Relaxed crystal structures

HoIBr2 (C2/m), relaxed in r2SCAN+rVV10:
{"group": "C2/m", "cell": {"a": 7.014, "b": 12.752, "c": 6.856, "beta": 106.55}, "sites": [["Ho", "4g", 0, 0.1688, 0], ["I", "4i", 0.2353, 0, 0.268], ["Br", "8j", 0.2569, 0.1806, 0.7591]]}

LaIBr2 (Cmcm), relaxed in r2SCAN+rVV10:
{"group": "Cmcm", "cell": {"a": 4.429, "b": 12.567, "c": 9.321}, "sites": [["La", "4c", 0, 0.2525, 0.25], ["I", "4c", 0, 0.5644, 0.25], ["Br", "8f", 0, 0.1497, 0.5633]]}

LaHBr2 (P63/mmc), relaxed in r2SCAN+rVV10:
{"group": "P6_3/mmc", "cell": {"a": 4.096, "c": 14.038}, "sites": [["La", "2c", "1/3", "2/3", 0.25], ["H", "2b", 0, 0, 0.25], ["Br", "4f", "1/3", "2/3", 0.6111]]}

LuHBr2 (P63/mmc), relaxed in r2SCAN+rVV10:
{"group": "P6_3/mmc", "cell": {"a": 3.712, "c": 14.007}, "sites": [["Lu", "2c", "1/3", "2/3", 0.25], ["H", "2b", 0, 0, 0.25], ["Br", "4f", "1/3", "2/3", 0.615]]}

LuBr2F (P63/mmc), relaxed in r2SCAN+rVV10:
{"group": "P6_3/mmc", "cell": {"a": 3.88, "c": 14.015}, "sites": [["Lu", "2c", "1/3", "2/3", 0.25], ["F", "2b", 0, 0, 0.25], ["Br", "4f", "1/3", "2/3", 0.614]]}

HfOBr2 (P63/mmc), relaxed in r2SCAN+rVV10:
{"group": "P6_3/mmc", "cell": {"a": 3.597, "c": 14.609}, "sites": [["Hf", "2c", "1/3", "2/3", 0.25], ["O", "2b", 0, 0, 0.25], ["Br", "4f", "1/3", "2/3", 0.6106]]}

LuHBr2 (P21/m), relaxed in r2SCAN+rVV10:
{"group": "P2_1/m", "cell": {"a": 8.463, "b": 3.625, "c": 6.376, "beta": 116.15}, "sites": [["Lu", "2e", 0.8806, 0.25, 0.1324], ["H", "2e", 0.9812, 0.25, 0.8769], ["Br", "2e", 0.3621, 0.25, 0.1682], ["Br", "2e", 0.1943, 0.25, 0.5761]]}

LuHBr2 (R3m), relaxed in r2SCAN+rVV10:
{"group": "R3m", "cell": {"a": 3.713, "c": 20.984}, "sites": [["Lu", "3a", 0, 0, 0], ["H", "3a", 0, 0, 0.6667], ["Br", "3a", 0, 0, 0.2432], ["Br", "3a", 0, 0, 0.4235]]}

LuHBr2 (R3m), relaxed in vdW-DF-cx:
{"group": "R3m", "cell": {"a": 3.699, "c": 21.065}, "sites": [["Lu", "3a", 0, 0, 0], ["H", "3a", 0, 0, 0.6667], ["Br", "3a", 0, 0, 0.2435], ["Br", "3a", 0, 0, 0.4232]]}

LuHBr2 (Immm), relaxed in r2SCAN+rVV10:
{"group": "Immm", "cell": {"a": 4.073, "b": 3.949, "c": 12.954}, "sites": [["Lu", "2a", 0, 0, 0], ["H", "2b", 0.5, 0, 0], ["Br", "4j", 0, 0.5, 0.146]]}
